Relaxed structures from a DFT study of the ligand transfer F* + AlH(CH3)2 → H* + AlF(CH3)2, which hands H to a top Al atom (originally bonded to 2 O and 2 F) on amorphous Al2O3 with 7.2 F per nm²

They can include metastable forms and reference structures, such as a clean host or a free molecule. Learned potentials proposed many of the starting structures, and made any amorphous part.

A slab (Al37C2F8H13O53), relaxed in r2SCAN+rVV10 with the first 52 atoms held:
113
Lattice="10.3634 0 0 -0.0736 10.699 0 0 0 27.5" pbc="T T F"
H 0.559 4.656 6
H 9.607 0.713 6.199
H 5.632 10.403 6.731
O 0.467 5.129 6.829
O 9.748 10.666 6.761
H 9.216 6.821 7.071
O 5.081 10.394 7.52
H 5.85 3.325 7.611
H 1.074 0.032 7.696
O 8.667 6.339 7.703
O 9.895 2.857 7.856
O 7.309 9.059 7.923
O 7.394 1.112 8.008
O 5.21 2.731 8.013
O 2.407 3.369 8.13
Al 9.449 4.684 8.081
Al 1.776 5.05 8.104
O 2.843 6.349 8.106
Al 8.641 10.293 8.097
O 1.708 0.529 8.281
Al 1.059 2.227 8.485
Al 5.694 1.061 8.626
O 7.882 4.029 8.639
O 9.609 8.793 8.656
Al 8.473 2.212 8.85
Al 5.698 9.097 8.78
Al 8.071 7.672 8.858
O 3.776 9.044 9.201
Al 3.864 3.176 9.336
O 0.419 4.942 9.326
O 9.387 0.712 9.424
Al 3.141 7.388 9.432
O 4.031 1.361 9.509
O 6.329 7.542 9.528
Al 2.936 10.63 9.5
O 5.972 10.427 9.972
Al 6.879 4.149 10.114
O 0.801 2.328 10.245
O 5.134 4.168 10.174
Al 10.305 8.272 10.16
O 1.593 7.613 10.329
O 9.011 7.104 10.36
O 7.605 2.534 10.503
O 2.728 4.054 10.619
Al 0.226 0.58 10.739
O 4.096 6.629 10.674
Al 0.954 4.024 10.781
O 1.936 10.629 10.955
O 7.274 5.504 11.122
Al 5.875 6.843 11.183
O 9.971 9.604 11.252
Al 4.009 4.947 11.604
Al 5.935 10.038 11.617
Al 8.882 5.909 11.684
O 10.017 4.515 11.888
Al 1.955 7.322 12.035
Al 8.161 1.864 12.06
O 6.392 8.423 12.221
O 9.833 1.25 12.28
O 2.355 5.723 12.407
O 7.017 0.545 12.463
O 5.281 5.871 12.572
O 4.486 10.564 12.587
O 0.287 7.503 12.68
Al 2.612 10.436 12.693
Al 10.048 9.192 12.925
O 2.826 8.543 12.977
O 7.946 3.142 13.212
O 3.737 3.991 13.299
O 2.465 1.422 13.482
O 8.651 5.909 13.499
O 0.961 10.193 13.513
Al 5.742 0.559 13.727
Al 9.619 4.222 13.74
Al 0.619 1.222 13.797
Al 7.051 8.521 13.968
O 8.81 8.588 13.981
Al 2.369 5.041 14.07
O 5.4 2.128 14.328
Al 3.584 2.549 14.332
Al 5.151 5.886 14.284
Al 10.059 6.916 14.341
O 0.121 2.815 14.353
O 0.624 5.379 14.39
Al 6.964 3.102 14.712
Al 2.83 8.022 14.685
O 3.491 6.38 14.792
O 6.479 7.072 14.775
O 6.415 10.029 14.765
O 6.174 4.665 15.057
Al 7.688 5.703 15.102
F 1.127 7.843 15.154
F 10.085 0.739 15.327
F 2.594 3.727 15.337
O 8.573 4.123 15.38
F 3.587 9.226 15.53
O 7.709 1.759 15.698
Al 9.43 2.455 15.818
F 8.998 6.708 15.822
F 3.527 1.495 15.876
Al 7.105 0.188 16.238
H 5.709 0.481 17.058
F 8.025 9.901 17.096
F 10.029 2.585 17.348
H 5.472 3.601 17.281
Al 4.216 1.345 17.515
C 4.861 3.103 18.038
H 3.142 9.774 18.112
H 4.019 3.77 18.248
C 3.183 0.077 18.543
H 2.134 0.386 18.569
H 5.463 3.053 18.95
H 3.525 0.006 19.579

A slab (Al37C2F8H13O53), relaxed in r2SCAN+rVV10 with the first 52 atoms held:
113
Lattice="10.3634 0 0 -0.0736 10.699 0 0 0 27.5" pbc="T T F"
H 0.559 4.656 6
H 9.607 0.713 6.199
H 5.632 10.403 6.731
O 0.467 5.129 6.829
O 9.748 10.666 6.761
H 9.216 6.821 7.071
O 5.081 10.394 7.52
H 5.85 3.325 7.611
H 1.074 0.032 7.696
O 8.667 6.339 7.703
O 9.895 2.857 7.856
O 7.309 9.059 7.923
O 7.394 1.112 8.008
O 5.21 2.731 8.013
O 2.407 3.369 8.13
Al 9.449 4.684 8.081
Al 1.776 5.05 8.104
O 2.843 6.349 8.106
Al 8.641 10.293 8.097
O 1.708 0.529 8.281
Al 1.059 2.227 8.485
Al 5.694 1.061 8.626
O 7.882 4.029 8.639
O 9.609 8.793 8.656
Al 8.473 2.212 8.85
Al 5.698 9.097 8.78
Al 8.071 7.672 8.858
O 3.776 9.044 9.201
Al 3.864 3.176 9.336
O 0.419 4.942 9.326
O 9.387 0.712 9.424
Al 3.141 7.388 9.432
O 4.031 1.361 9.509
O 6.329 7.542 9.528
Al 2.936 10.63 9.5
O 5.972 10.427 9.972
Al 6.879 4.149 10.114
O 0.801 2.328 10.245
O 5.134 4.168 10.174
Al 10.305 8.272 10.16
O 1.593 7.613 10.329
O 9.011 7.104 10.36
O 7.605 2.534 10.503
O 2.728 4.054 10.619
Al 0.226 0.58 10.739
O 4.096 6.629 10.674
Al 0.954 4.024 10.781
O 1.936 10.629 10.955
O 7.274 5.504 11.122
Al 5.875 6.843 11.183
O 9.971 9.604 11.252
Al 4.009 4.947 11.604
Al 8.875 5.877 11.718
Al 5.943 10.135 11.651
O 10.06 4.511 11.914
Al 8.101 1.87 12.079
Al 1.939 7.377 12.064
O 9.808 1.277 12.227
O 6.371 8.447 12.168
O 6.983 0.592 12.545
O 2.343 5.787 12.455
O 5.293 5.872 12.56
O 4.461 10.567 12.557
Al 2.64 10.44 12.668
O 0.256 7.601 12.825
O 2.826 8.559 13.039
Al 10.01 9.3 12.979
O 2.426 1.561 13.109
O 3.74 3.962 13.147
O 8.081 3.209 13.219
Al 0.72 1.33 13.505
O 8.784 5.876 13.574
O 0.965 10.29 13.559
Al 9.641 4.141 13.778
Al 6.945 8.571 13.886
Al 5.502 0.52 13.962
Al 3.684 2.455 14.049
Al 2.512 4.947 14.046
O 8.611 9.265 14.032
O 5.491 2.271 14.061
Al 5.3 5.87 14.27
O 0.095 2.63 14.43
O 0.765 5.137 14.424
Al -0.034 6.687 14.363
Al 6.969 3.073 14.616
O 6.565 7.095 14.709
Al 2.994 7.904 14.708
O 3.617 6.243 14.787
O 6.344 9.983 14.769
F 3.928 0.781 14.914
O 6.312 4.657 15.007
F 2.781 3.452 15.238
F 1.315 7.648 15.182
O 7.747 1.627 15.422
Al 7.737 5.811 15.364
Al 7.992 10.508 15.441
F 9.827 0.49 15.623
O 8.721 4.089 15.559
F 9.228 6.971 15.672
F 3.79 8.944 15.682
Al 9.385 2.269 15.793
F 8.017 9.713 16.887
H 7.617 5.798 16.995
F 9.821 2.665 17.373
H 0.655 5.446 17.475
Al 8.692 4.414 17.551
H 6.396 3.219 17.65
C 10.207 5.438 18.212
C 7.201 3.443 18.36
H 9.962 6.477 18.438
H 7.49 2.498 18.825
H 6.735 4.059 19.137
H 0.259 4.986 19.117

A slab (Al37C2F8H13O53), relaxed in r2SCAN+rVV10 with the first 52 atoms held:
113
Lattice="10.3634 0 0 -0.0736 10.699 0 0 0 27.5" pbc="T T F"
H 0.559 4.656 6
H 9.607 0.713 6.199
H 5.632 10.403 6.731
O 0.467 5.129 6.829
O 9.748 10.666 6.761
H 9.216 6.821 7.071
O 5.081 10.394 7.52
H 5.85 3.325 7.611
H 1.074 0.032 7.696
O 8.667 6.339 7.703
O 9.895 2.857 7.856
O 7.309 9.059 7.923
O 7.394 1.112 8.008
O 5.21 2.731 8.013
O 2.407 3.369 8.13
Al 9.449 4.684 8.081
Al 1.776 5.05 8.104
O 2.843 6.349 8.106
Al 8.641 10.293 8.097
O 1.708 0.529 8.281
Al 1.059 2.227 8.485
Al 5.694 1.061 8.626
O 7.882 4.029 8.639
O 9.609 8.793 8.656
Al 8.473 2.212 8.85
Al 5.698 9.097 8.78
Al 8.071 7.672 8.858
O 3.776 9.044 9.201
Al 3.864 3.176 9.336
O 0.419 4.942 9.326
O 9.387 0.712 9.424
Al 3.141 7.388 9.432
O 4.031 1.361 9.509
O 6.329 7.542 9.528
Al 2.936 10.63 9.5
O 5.972 10.427 9.972
Al 6.879 4.149 10.114
O 0.801 2.328 10.245
O 5.134 4.168 10.174
Al 10.305 8.272 10.16
O 1.593 7.613 10.329
O 9.011 7.104 10.36
O 7.605 2.534 10.503
O 2.728 4.054 10.619
Al 0.226 0.58 10.739
O 4.096 6.629 10.674
Al 0.954 4.024 10.781
O 1.936 10.629 10.955
O 7.274 5.504 11.122
Al 5.875 6.843 11.183
O 9.971 9.604 11.252
Al 4.009 4.947 11.604
Al 8.889 5.881 11.684
Al 5.924 10.099 11.65
O 10.041 4.488 11.912
Al 1.971 7.348 12.041
Al 8.09 1.849 12.07
O 9.806 1.294 12.225
O 6.354 8.443 12.215
O 2.354 5.757 12.42
O 6.987 0.548 12.543
O 5.284 5.878 12.578
O 4.454 10.56 12.579
O 0.313 7.513 12.723
Al 2.614 10.447 12.685
Al 10.047 9.198 12.945
O 2.787 8.568 13.05
O 2.381 1.538 13.188
O 8.025 3.182 13.193
O 3.702 3.978 13.173
O 8.698 5.899 13.503
Al 0.651 1.319 13.569
O 0.905 10.275 13.596
Al 9.605 4.114 13.776
Al 5.565 0.555 13.917
Al 7.039 8.566 13.937
O 5.481 2.307 13.959
Al 2.422 4.96 14.031
O 8.776 8.657 13.954
Al 3.669 2.464 14.062
Al 5.191 5.934 14.289
Al 10.145 6.794 14.327
O 0.667 5.209 14.387
O 10.331 2.569 14.539
Al 6.906 3.149 14.6
Al 2.847 7.937 14.727
O 3.503 6.288 14.795
O 6.509 7.107 14.764
O 6.481 10.06 14.812
F 4.022 0.808 14.952
O 6.195 4.711 15.056
Al 7.714 5.737 15.093
F 2.714 3.458 15.235
F 1.144 7.722 15.183
O 8.59 4.162 15.395
O 7.505 1.862 15.685
F 3.645 8.962 15.727
F 9.074 6.702 15.8
F 9.401 0.48 15.889
Al 7.666 0.093 16.05
Al 9.209 2.494 15.962
F 8.079 9.142 16.71
F 9.763 2.609 17.51
H 5.197 8.154 17.484
H 6.904 0.181 17.566
Al 7.285 9.348 18.332
C 5.773 8.138 18.413
H 6.112 7.109 18.581
H 5.082 8.371 19.227
H 9.326 10.502 19.342
C 8.615 9.744 19.681
H 9.191 8.851 19.945
H 8.166 10.113 20.607

A slab (Al36F7H7O53), relaxed in r2SCAN+rVV10 with the first 52 atoms held:
103
Lattice="10.3634 0 0 -0.0736 10.699 0 0 0 27.5" pbc="T T F"
H 0.559 4.656 6
H 9.607 0.713 6.199
H 5.632 10.403 6.731
O 0.467 5.129 6.829
O 9.748 10.666 6.761
H 9.216 6.821 7.071
O 5.081 10.394 7.52
H 5.85 3.325 7.611
H 1.074 0.032 7.696
O 8.667 6.339 7.703
O 9.895 2.857 7.856
O 7.309 9.059 7.923
O 7.394 1.112 8.008
O 5.21 2.731 8.013
O 2.407 3.369 8.13
Al 9.449 4.684 8.081
Al 1.776 5.05 8.104
O 2.843 6.349 8.106
Al 8.641 10.293 8.097
O 1.708 0.529 8.281
Al 1.059 2.227 8.485
Al 5.694 1.061 8.626
O 7.882 4.029 8.639
O 9.609 8.793 8.656
Al 8.473 2.212 8.85
Al 5.698 9.097 8.78
Al 8.071 7.672 8.858
O 3.776 9.044 9.201
Al 3.864 3.176 9.336
O 0.419 4.942 9.326
O 9.387 0.712 9.424
Al 3.141 7.388 9.432
O 4.031 1.361 9.509
O 6.329 7.542 9.528
Al 2.936 10.63 9.5
O 5.972 10.427 9.972
Al 6.879 4.149 10.114
O 0.801 2.328 10.245
O 5.134 4.168 10.174
Al 10.305 8.272 10.16
O 1.593 7.613 10.329
O 9.011 7.104 10.36
O 7.605 2.534 10.503
O 2.728 4.054 10.619
Al 0.226 0.58 10.739
O 4.096 6.629 10.674
Al 0.954 4.024 10.781
O 1.936 10.629 10.955
O 7.274 5.504 11.122
Al 5.875 6.843 11.183
O 9.971 9.604 11.252
Al 4.009 4.947 11.604
Al 5.906 10.123 11.649
Al 8.89 5.891 11.678
O 10.035 4.495 11.903
Al 1.989 7.336 12.037
Al 8.093 1.859 12.082
O 9.794 1.277 12.245
O 6.339 8.455 12.197
O 2.368 5.738 12.418
O 6.952 0.587 12.541
O 5.287 5.871 12.578
O 4.434 10.579 12.576
O 0.321 7.496 12.701
Al 2.588 10.454 12.692
Al 10.046 9.175 12.931
O 2.827 8.539 13.04
O 8.03 3.185 13.235
O 3.717 3.945 13.182
O 2.307 1.517 13.273
O 8.7 5.898 13.497
O 0.946 10.201 13.551
Al 0.537 1.224 13.695
Al 9.629 4.153 13.745
Al 5.529 0.526 13.938
Al 7.029 8.547 13.896
O 8.772 8.583 13.927
Al 2.427 4.947 14.033
O 5.478 2.274 14.106
Al 3.628 2.437 14.096
Al 5.19 5.905 14.29
Al 10.143 6.824 14.319
O 0.675 5.247 14.383
O 0.005 2.66 14.543
Al 6.924 3.13 14.643
Al 2.868 7.922 14.717
O 3.508 6.262 14.798
O 6.49 7.111 14.751
O 6.538 10.061 14.771
F 9.479 0.301 14.974
F 3.988 0.736 14.953
O 6.231 4.709 15.063
Al 7.717 5.784 15.083
F 1.157 7.741 15.171
F 2.714 3.475 15.261
O 8.641 4.272 15.445
O 7.693 1.897 15.744
F 3.699 8.911 15.726
Al 7.915 0.118 15.785
F 9.062 6.774 15.792
Al 9.299 2.728 15.981
H 8.023 10.078 17.148
F 9.989 2.382 17.425
